Relaxed structures: Ag2CdSnTe4

In Ag2CdSnTe4, one Te atom in 16 was replaced by Se, Sb or I. All runs used one cell of 32 atoms, in which the atoms and the lattice relaxed.

Ag2CdSnTe4 (I-42m), relaxed in r2SCAN+rVV10:
{"group": "I-42m", "cell": {"a": 6.459, "c": 12.798}, "sites": [["Ag", "4d", 0, 0.5, 0.25], ["Cd", "2a", 0, 0, 0], ["Sn", "2b", 0, 0, 0.5], ["Te", "8i", 0.2453, 0.2453, 0.3711]]}

Se substituting for Te in Ag2CdSnTe4 (I-42m), 1 in 16, relaxed in r2SCAN:
32
Lattice="-6.4767 -6.4767 0 -6.4559 6.4559 -0.0067 6.4595 0.0172 -12.8608" pbc="T T T"
Cd -0.008 0.008 -12.81
Sn -3.204 3.204 -12.838
Te -1.728 -1.61 -11.182
Te -4.831 1.634 -11.197
Te 1.61 1.728 -11.182
Te -1.634 4.831 -11.197
Ag -0.036 -3.192 -9.678
Ag 3.192 0.036 -9.678
Ag -3.363 -0.047 -9.523
Ag 0.047 3.363 -9.523
Te -1.575 -4.901 -8.117
Te 1.593 -1.593 -8.094
Te -1.565 1.565 -8.126
Se -4.914 -1.562 -7.985
Cd -3.282 -3.194 -6.518
Sn -6.421 -0.055 -6.49
Cd -3.206 3.206 -6.453
Sn 0.006 -0.006 -6.443
Te -4.883 -4.865 -4.818
Te -8.024 -1.608 -4.814
Te -1.612 -1.593 -4.818
Te -4.869 1.547 -4.814
Ag -9.691 -0.006 -3.264
Ag -6.471 3.214 -3.264
Ag -6.454 -3.234 -3.2
Ag -3.243 -0.022 -3.2
Te -8.094 1.617 -1.665
Te -1.632 1.632 -1.662
Te -4.793 4.793 -1.702
Te -4.81 -1.667 -1.602
Sn -3.221 3.221 -0.009
Cd -6.432 6.432 -0.019

Se substituting for Te in Ag2CdSnTe4 (I-42m), 1 in 16, relaxed in PBEsol:
32
Lattice="-6.4431 -6.4431 0 -6.4147 6.4147 -0.0072 6.4215 0.0216 -12.5938" pbc="T T T"
Sn -3.19 3.19 -12.57
Cd -0.015 0.016 -12.545
Te -1.698 -1.591 -10.918
Te -4.813 1.6 -10.934
Te 1.591 1.698 -10.918
Te -1.6 4.813 -10.934
Ag -0.029 -3.182 -9.473
Ag 3.182 0.029 -9.473
Ag -3.329 -0.052 -9.325
Ag 0.052 3.329 -9.325
Te -1.596 -4.847 -7.978
Te 1.592 -1.592 -7.956
Te -1.572 1.572 -7.985
Se -4.874 -1.569 -7.868
Cd -3.277 -3.166 -6.392
Sn -6.388 -0.055 -6.363
Sn 0.002 -0.002 -6.3
Cd -3.191 3.191 -6.316
Te -4.838 -4.824 -4.686
Te -7.992 -1.618 -4.684
Te -1.619 -1.605 -4.686
Te -4.825 1.549 -4.684
Ag -9.631 -0.015 -3.195
Ag -6.428 3.188 -3.195
Ag -6.417 -3.223 -3.134
Ag -3.22 -0.026 -3.134
Te -8.037 1.594 -1.664
Te -1.61 1.61 -1.66
Te -4.78 4.78 -1.7
Te -4.804 -1.639 -1.601
Sn -3.203 3.203 -0.007
Cd -6.396 6.396 -0.021

Sb substituting for Te in Ag2CdSnTe4 (I-42m), 1 in 16, relaxed in r2SCAN:
32
Lattice="-6.3916 -6.3916 0 -6.5151 6.5151 -0.006 6.4472 -0.0557 -13.0206" pbc="T T T"
Cd -6.464 0.072 -13.004
Te -1.604 -1.637 -11.342
Te 1.637 1.604 -11.342
Te -4.812 1.696 -11.33
Te -1.696 4.812 -11.33
Ag 0.009 -3.274 -9.754
Ag -3.189 0.037 -9.78
Ag 3.274 -0.009 -9.754
Ag -0.037 3.189 -9.78
Sb -4.801 -1.591 -8.297
Te 1.562 -1.562 -8.186
Te -1.537 -4.854 -8.093
Te -1.635 1.635 -8.134
Cd -3.257 -3.134 -6.55
Sn -6.386 -0.006 -6.598
Sn -0.002 0.002 -6.486
Cd -3.331 3.331 -6.47
Te -4.82 -4.824 -4.813
Te -1.568 -1.571 -4.813
Te -8.011 -1.487 -4.844
Te -4.905 1.619 -4.844
Ag -6.448 -3.174 -3.293
Ag -9.672 0.084 -3.28
Ag -3.218 0.057 -3.293
Ag -6.475 3.28 -3.28
Te -4.805 -1.586 -1.695
Te -8.132 1.741 -1.662
Te -4.862 4.862 -1.651
Te -1.664 1.664 -1.639
Sn -3.221 -3.171 -0.021
Cd -6.462 0.07 -0.04
Sn -3.267 3.267 -0.006

Sb substituting for Te in Ag2CdSnTe4 (I-42m), 1 in 16, relaxed in PBEsol:
32
Lattice="-6.3727 -6.3727 0 -6.4965 6.4965 -0.008 6.4265 -0.0537 -12.6649" pbc="T T T"
Cd 0.044 -6.417 -12.651
Te -1.569 -1.619 -10.988
Te 1.619 1.569 -10.988
Te -4.823 1.663 -10.98
Te -1.663 4.823 -10.98
Ag 0.018 -3.266 -9.483
Ag -3.161 0.048 -9.539
Ag 3.266 -0.018 -9.483
Ag -0.048 3.161 -9.539
Sb -4.782 -1.591 -8.127
Te 1.574 -1.574 -7.993
Te -1.549 -4.823 -7.894
Te -1.653 1.653 -7.932
Cd -3.256 -3.117 -6.379
Sn -6.365 -0.008 -6.422
Sn -0.009 0.009 -6.306
Cd -3.32 3.32 -6.301
Te -8 -1.496 -4.674
Te -4.877 1.627 -4.674
Te -4.78 -4.785 -4.646
Te -1.587 -1.593 -4.646
Ag -6.423 -3.165 -3.202
Ag -9.646 0.084 -3.189
Ag -3.208 0.05 -3.202
Ag -6.457 3.273 -3.189
Te -4.823 -1.549 -1.684
Te -8.091 1.718 -1.652
Te -1.638 1.638 -1.637
Te -4.877 4.877 -1.646
Sn -3.219 -3.154 -0.016
Cd -6.452 0.079 -0.041
Sn -3.261 3.261 -0.009

I substituting for Te in Ag2CdSnTe4 (I-42m), 1 in 16, relaxed in r2SCAN:
32
Lattice="-6.5187 -6.5187 0 -6.5677 6.5677 0.0161 6.5597 -0.0409 -12.9106" pbc="T T T"
Te -1.603 -1.703 -11.266
Te 1.703 1.603 -11.266
Te -4.896 1.664 -11.239
Te -1.664 4.896 -11.239
Ag -3.081 0.124 -9.863
Ag -0.124 3.081 -9.863
Ag 0.052 -3.28 -9.682
Ag 3.28 -0.052 -9.682
Te -1.593 -4.926 -8.158
I -4.875 -1.643 -8.064
Te 1.617 -1.617 -8.115
Te -1.64 1.64 -8.061
Sn 0.004 -0.004 -6.461
Cd -3.316 3.316 -6.432
Cd -3.104 -3.415 -6.314
Sn -6.626 0.108 -6.337
Te -4.942 -4.899 -4.765
Te -1.619 -1.577 -4.765
Te -8.182 -1.6 -4.733
Te -4.919 1.664 -4.733
Ag -6.54 -3.232 -3.191
Ag -3.286 0.021 -3.191
Ag -9.831 0.06 -3.214
Ag -6.579 3.312 -3.214
Te -1.664 1.664 -1.652
Te -4.906 4.906 -1.66
Te -4.862 -1.657 -1.646
Te -8.205 1.687 -1.642
Cd -6.533 0.015 -0.021
Sn -9.815 3.297 0.017
Sn -3.286 3.286 -0.019
Cd -6.56 6.56 -0.006

I substituting for Te in Ag2CdSnTe4 (I-42m), 1 in 16, relaxed in PBEsol:
32
Lattice="-6.4817 -6.4817 0 -6.522 6.522 0.014 6.5165 -0.0348 -12.6034" pbc="T T T"
Sn -3.225 3.225 -12.582
Te -1.596 -1.672 -10.966
Te 1.672 1.596 -10.966
Te -4.878 1.633 -10.945
Te -1.633 4.878 -10.945
Ag -3.123 0.078 -9.58
Ag -0.078 3.123 -9.58
Ag 0.046 -3.254 -9.46
Ag 3.254 -0.046 -9.46
Te -1.599 -4.882 -8.008
Te 1.623 -1.623 -7.955
I -4.839 -1.642 -7.907
Te -1.636 1.636 -7.911
Sn 0.005 -0.005 -6.312
Cd -3.283 3.283 -6.285
Cd -3.091 -3.391 -6.173
Sn -6.591 0.109 -6.191
Te -4.905 -4.856 -4.625
Te -8.141 -1.606 -4.594
Te -1.625 -1.576 -4.625
Te -4.875 1.659 -4.594
Ag -6.498 -3.212 -3.113
Ag -3.27 0.016 -3.113
Ag -9.768 0.057 -3.148
Ag -6.538 3.286 -3.148
Te -4.88 4.88 -1.665
Te -4.841 -1.641 -1.626
Te -1.638 1.638 -1.648
Te -8.135 1.654 -1.64
Cd -6.493 0.011 -0.014
Sn -3.262 3.262 -0.021
Cd -6.51 6.51 -0.015

I substituting for Te in Ag2CdSnTe4 (I-42m), 1 in 16, relaxed in r2SCAN+rVV10:
32
Lattice="-6.4839 -6.4839 0 -6.5384 6.5384 0.0174 6.5289 -0.045 -12.7752" pbc="T T T"
Sn -3.233 3.233 -12.748
Te -1.593 -1.693 -11.139
Te -4.873 1.643 -11.11
Te 1.693 1.593 -11.139
Te -1.643 4.873 -11.11
Ag -3.082 0.101 -9.735
Ag -0.101 3.082 -9.735
Ag 0.06 -3.266 -9.588
Ag 3.266 -0.06 -9.588
Te -1.585 -4.899 -8.088
I -4.84 -1.644 -7.991
Te 1.611 -1.611 -8.036
Te -1.638 1.638 -7.978
Sn 0.003 -0.003 -6.394
Cd -3.303 3.303 -6.362
Cd -3.086 -3.398 -6.254
Sn -6.593 0.109 -6.279
Te -4.919 -4.863 -4.71
Te -8.144 -1.586 -4.676
Te -1.621 -1.565 -4.71
Te -4.898 1.66 -4.676
Ag -6.508 -3.206 -3.156
Ag -3.278 0.024 -3.156
Ag -9.785 0.073 -3.187
Ag -6.557 3.301 -3.187
Te -4.885 4.885 -1.656
Te -4.835 -1.649 -1.625
Te -8.16 1.676 -1.628
Te -1.653 1.653 -1.641
Cd -6.5 0.016 -0.018
Sn -3.272 3.272 -0.021
Cd -6.528 6.528 -0.012
